Relaxed structures from a DFT study of gaseous RhMe(CO)3; name: tricarbonyl(methyl)rhodium

They can include metastable forms and fragments. An ion may have rearranged or come apart. Learned potentials proposed many of the starting structures.

The neutral form of RhMe(CO)3 (4 C, 3 H, 3 O and 1 Rh atoms, singlet), relaxed in ωB97X-D3(BJ):
11
pbc="F F F"
Rh -0.26 0.265 0.377
C 0.812 -0.771 -1.127
H 0.423 -0.5 -2.112
H 1.884 -0.574 -1.129
H 0.671 -1.847 -0.991
C -1.245 1.196 1.738
O -1.825 1.747 2.543
C 1.472 0.901 0.921
O 2.511 1.247 1.204
C -1.791 -0.573 -0.452
O -2.651 -1.09 -0.973

The cation of RhMe(CO)3 (4 C, 3 H, 3 O and 1 Rh atoms, charge +1, doublet), relaxed in ωB97X-D3(BJ):
11
pbc="F F F"
Rh -0.232 0.237 0.335
C 0.816 -0.76 -1.155
H 0.342 -0.573 -2.12
H 1.858 -0.454 -1.212
H 0.766 -1.827 -0.922
C -1.302 1.216 1.851
O -1.868 1.737 2.663
C 1.554 0.912 0.901
O 2.574 1.269 1.189
C -1.824 -0.626 -0.512
O -2.684 -1.131 -1.018

The anion of RhMe(CO)3 (4 C, 3 H, 3 O and 1 Rh atoms, charge -1, doublet), relaxed in ωB97X-D3(BJ):
11
pbc="F F F"
Rh -0.275 0.234 0.409
C 0.821 -0.756 -1.161
H 0.241 -0.809 -2.087
H 1.759 -0.241 -1.389
H 1.065 -1.781 -0.859
C -1.243 1.327 1.597
O -1.838 1.992 2.328
C 1.441 0.681 1.083
O 2.511 1.004 1.392
C -1.792 -0.597 -0.369
O -2.69 -1.053 -0.943
